Relaxed surfaces of IrSi (Pnma)

Miller indices refer to the conventional cell with roughly a = 5.6 Å, b = 3.2 Å, c = 6.3 Å. A slab's termination, or an adsorbate's site, needn't be the most stable one. Unless it was free, the lattice is the bulk crystal's, which may come from another functional.

A (011) slab with OH added as an adsorbate (1 H, 24 Ir, 1 O and 24 Si atoms), relaxed in r2SCAN with the first 24 atoms held:
50
Lattice="5.5415 7.0644 0 -5.5415 7.0644 0 0 0 21.8983" pbc="T T F"
Si -1.006 4.381 6.175
Si -1.765 7.913 6.175
Si 3.777 7.913 6.175
Si -1.006 11.446 6.175
Ir 0.036 2.345 6.742
Ir -2.806 5.877 6.742
Ir 2.735 5.877 6.742
Ir 0.036 9.409 6.742
Ir -0.074 6.41 6.977
Ir -2.696 9.942 6.977
Ir 2.845 9.942 6.977
Ir -0.074 13.474 6.977
Si 1.066 4.352 7.629
Si -3.837 7.885 7.629
Si 1.705 7.885 7.629
Si 1.066 11.417 7.629
Si -1.015 2.796 8.808
Si -1.756 6.328 8.808
Si 3.786 6.328 8.808
Si -1.015 9.86 8.808
Ir -0.017 0.779 9.651
Ir -2.753 4.311 9.651
Ir 2.788 4.311 9.651
Ir -0.017 7.843 9.651
Ir 0.014 4.798 9.721
Ir -2.785 8.33 9.742
Ir 2.759 8.34 9.738
Ir 0.014 11.867 9.732
Si 1.017 2.784 10.585
Si -3.78 6.313 10.576
Si 1.757 6.313 10.553
Si 1.008 9.842 10.581
Si -1.703 4.762 11.766
Si -1.026 8.317 11.82
Si 4.474 8.322 11.765
Si -1.707 11.843 11.773
Ir 0.081 6.241 12.322
Ir -2.843 9.793 12.41
Ir 2.677 9.784 12.38
Ir 0.08 13.322 12.38
Ir -2.724 6.778 12.634
Ir 2.795 6.812 12.594
Ir -0.036 10.318 12.619
Ir -0.031 3.247 12.653
Si 1.756 4.781 13.217
Si -4.522 8.275 13.203
Si 1.763 11.805 13.221
Si 1.017 8.271 13.458
O 0.862 8.123 15.09
H 0.654 8.931 15.567

A (011) slab with O2H added as an adsorbate (1 H, 24 Ir, 2 O and 24 Si atoms), relaxed in r2SCAN with the first 24 atoms held:
51
Lattice="5.5415 7.0644 0 -5.5415 7.0644 0 0 0 21.8983" pbc="T T F"
Si -1.006 4.381 6.175
Si -1.765 7.913 6.175
Si 3.777 7.913 6.175
Si -1.006 11.446 6.175
Ir 0.036 2.345 6.742
Ir -2.806 5.877 6.742
Ir 2.735 5.877 6.742
Ir 0.036 9.409 6.742
Ir -0.074 6.41 6.977
Ir -2.696 9.942 6.977
Ir 2.845 9.942 6.977
Ir -0.074 13.474 6.977
Si 1.066 4.352 7.629
Si -3.837 7.885 7.629
Si 1.705 7.885 7.629
Si 1.066 11.417 7.629
Si -1.015 2.796 8.808
Si -1.756 6.328 8.808
Si 3.786 6.328 8.808
Si -1.015 9.86 8.808
Ir -0.017 0.779 9.651
Ir -2.753 4.311 9.651
Ir 2.788 4.311 9.651
Ir -0.017 7.843 9.651
Ir 0.015 4.799 9.724
Ir -2.785 8.329 9.744
Ir 2.758 8.338 9.738
Ir 0.013 11.869 9.729
Si 1.018 2.784 10.588
Si -3.779 6.312 10.578
Si 1.76 6.312 10.558
Si 1.005 9.843 10.579
Si -1.699 4.759 11.764
Si -1.028 8.31 11.816
Si 4.477 8.315 11.766
Si -1.707 11.838 11.772
Ir 0.085 6.232 12.328
Ir -2.841 9.786 12.415
Ir 2.68 9.781 12.373
Ir 0.083 13.313 12.384
Ir -2.723 6.774 12.638
Ir 2.799 6.806 12.602
Ir -0.032 10.313 12.619
Ir -0.029 3.241 12.655
Si 1.76 4.773 13.221
Si -4.522 8.268 13.206
Si 1.77 11.798 13.221
Si 1.022 8.281 13.429
O 0.824 8.056 15.084
O 0.586 9.337 15.755
H -0.341 9.216 16.004

A (011) slab (12 Ir and 12 Si atoms), relaxed in RPBE:
24
Lattice="5.5958 0 0 0 7.1405 0 0 0 21.9854" pbc="T T F"
Si 3.816 0.921 7.421
Si 4.578 4.491 7.421
Ir 0.037 2.432 7.973
Ir 2.761 6.002 7.973
Ir 2.865 2.969 8.197
Ir 5.529 6.54 8.197
Si 1.721 0.891 8.897
Si 1.076 4.461 8.897
Si 4.562 2.827 10.071
Si 3.832 6.397 10.071
Ir 5.57 0.797 10.94
Ir 2.823 4.367 10.94
Ir 2.773 1.259 11.046
Ir 0.025 4.83 11.046
Si 1.034 2.799 11.915
Si 1.764 6.37 11.915
Si 4.519 1.165 13.089
Si 3.874 4.736 13.089
Ir 2.731 2.657 13.788
Ir 0.067 6.227 13.788
Ir 5.559 3.195 14.012
Ir 2.834 6.765 14.012
Si 1.018 1.135 14.564
Si 1.78 4.705 14.564

A (011) slab with H added as an adsorbate (1 H, 12 Ir and 12 Si atoms), relaxed in RPBE with the first 14 atoms held:
25
Lattice="5.5958 0 0 0 7.1405 0 0 0 21.9854" pbc="T T F"
Si 3.816 0.921 6.171
Si 4.578 4.491 6.171
Ir 0.037 2.432 6.723
Ir 2.761 6.002 6.723
Ir 2.865 2.969 6.947
Ir 5.529 6.54 6.947
Si 1.721 0.891 7.647
Si 1.076 4.461 7.647
Si 4.562 2.827 8.821
Si 3.832 6.397 8.821
Ir 5.57 0.797 9.69
Ir 2.823 4.367 9.69
Ir 2.773 1.259 9.796
Ir 0.025 4.83 9.796
Si 1.035 2.796 10.635
Si 1.783 6.373 10.627
Si 4.49 1.188 11.813
Si 3.846 4.77 11.82
Ir 2.725 2.689 12.516
Ir 5.552 3.244 12.708
Ir 5.542 6.286 12.688
Ir 2.753 6.79 12.763
Si 0.994 1.206 13.273
Si 1.764 4.723 13.305
H 5.116 6.236 14.224

A (011) slab with OH added as an adsorbate (1 H, 12 Ir, 1 O and 12 Si atoms), relaxed in RPBE with the first 14 atoms held:
26
Lattice="5.5958 0 0 0 7.1405 0 0 0 21.9854" pbc="T T F"
Si 3.816 0.921 6.171
Si 4.578 4.491 6.171
Ir 0.037 2.432 6.723
Ir 2.761 6.002 6.723
Ir 2.865 2.969 6.947
Ir 5.529 6.54 6.947
Si 1.721 0.891 7.647
Si 1.076 4.461 7.647
Si 4.562 2.827 8.821
Si 3.832 6.397 8.821
Ir 5.57 0.797 9.69
Ir 2.823 4.367 9.69
Ir 2.773 1.259 9.796
Ir 0.025 4.83 9.796
Si 1.762 6.375 10.632
Si 1.038 2.797 10.651
Si 3.879 4.794 11.839
Si 4.569 1.24 11.881
Ir 0.084 6.285 12.442
Ir 2.721 2.722 12.483
Ir 5.57 3.25 12.711
Ir 2.837 6.854 12.684
Si 1.782 4.789 13.301
Si 1.036 1.19 13.56
O 0.905 1.046 15.224
H 0.72 1.877 15.691

A (011) slab with O added as an adsorbate (24 Ir, 1 O and 24 Si atoms), relaxed in r2SCAN with the first 24 atoms held:
49
Lattice="5.5415 7.0644 0 -5.5415 7.0644 0 0 0 21.8983" pbc="T T F"
Si -1.006 4.381 6.175
Si -1.765 7.913 6.175
Si 3.777 7.913 6.175
Si -1.006 11.446 6.175
Ir 0.036 2.345 6.742
Ir -2.806 5.877 6.742
Ir 2.735 5.877 6.742
Ir 0.036 9.409 6.742
Ir -0.074 6.41 6.977
Ir -2.696 9.942 6.977
Ir 2.845 9.942 6.977
Ir -0.074 13.474 6.977
Si 1.066 4.352 7.629
Si -3.837 7.885 7.629
Si 1.705 7.885 7.629
Si 1.066 11.417 7.629
Si -1.015 2.796 8.808
Si -1.756 6.328 8.808
Si 3.786 6.328 8.808
Si -1.015 9.86 8.808
Ir -0.017 0.779 9.651
Ir -2.753 4.311 9.651
Ir 2.788 4.311 9.651
Ir -0.017 7.843 9.651
Ir 0.019 4.806 9.737
Ir -2.785 8.34 9.737
Ir 2.762 8.33 9.724
Ir 0.012 11.82 9.832
Si 1.012 2.788 10.573
Si -3.77 6.32 10.574
Si 1.755 6.326 10.59
Si 1.03 9.808 10.565
Si -1.042 8.361 11.747
Si -1.72 11.923 11.749
Si -1.68 4.831 11.76
Si 4.48 8.361 11.757
Ir 2.684 9.839 12.307
Ir 0.098 6.309 12.399
Ir -2.847 9.838 12.363
Ir 0.101 13.391 12.376
Ir -0.027 3.297 12.627
Ir -2.709 6.833 12.619
Ir 2.821 6.846 12.647
Ir -0.058 10.443 12.595
Si -3.741 4.795 13.237
Si 1.764 4.804 13.229
Si -4.525 8.325 13.219
Si 1.07 8.32 13.382
O 0.177 9.242 14.352

A (011) slab with O added as an adsorbate (24 Ir, 1 O and 24 Si atoms), relaxed in r2SCAN with the first 24 atoms held:
49
Lattice="5.5415 7.0644 0 -5.5415 7.0644 0 0 0 21.8983" pbc="T T F"
Si -1.006 4.381 6.175
Si -1.765 7.913 6.175
Si 3.777 7.913 6.175
Si -1.006 11.446 6.175
Ir 0.036 2.345 6.742
Ir -2.806 5.877 6.742
Ir 2.735 5.877 6.742
Ir 0.036 9.409 6.742
Ir -0.074 6.41 6.977
Ir -2.696 9.942 6.977
Ir 2.845 9.942 6.977
Ir -0.074 13.474 6.977
Si 1.066 4.352 7.629
Si -3.837 7.885 7.629
Si 1.705 7.885 7.629
Si 1.066 11.417 7.629
Si -1.015 2.796 8.808
Si -1.756 6.328 8.808
Si 3.786 6.328 8.808
Si -1.015 9.86 8.808
Ir -0.017 0.779 9.651
Ir -2.753 4.311 9.651
Ir 2.788 4.311 9.651
Ir -0.017 7.843 9.651
Ir 0.015 4.795 9.726
Ir -2.783 8.332 9.738
Ir 2.759 8.346 9.735
Ir 0.014 11.871 9.721
Si 1.759 6.314 10.549
Si 1.018 2.783 10.595
Si -3.775 6.311 10.576
Si 0.999 9.846 10.598
Si -1.697 4.73 11.766
Si -1.006 8.302 11.827
Si 4.473 8.301 11.767
Si -1.697 11.825 11.77
Ir 0.077 6.218 12.317
Ir -2.841 9.77 12.406
Ir 2.674 9.764 12.378
Ir 0.094 13.301 12.376
Ir -2.713 6.752 12.632
Ir 2.79 6.781 12.579
Ir -0.041 10.3 12.639
Ir -0.024 3.22 12.674
Si 1.765 4.76 13.232
Si -4.512 8.248 13.21
Si 1.764 11.781 13.231
Si 1.058 8.265 13.572
O 0.801 8.003 15.074
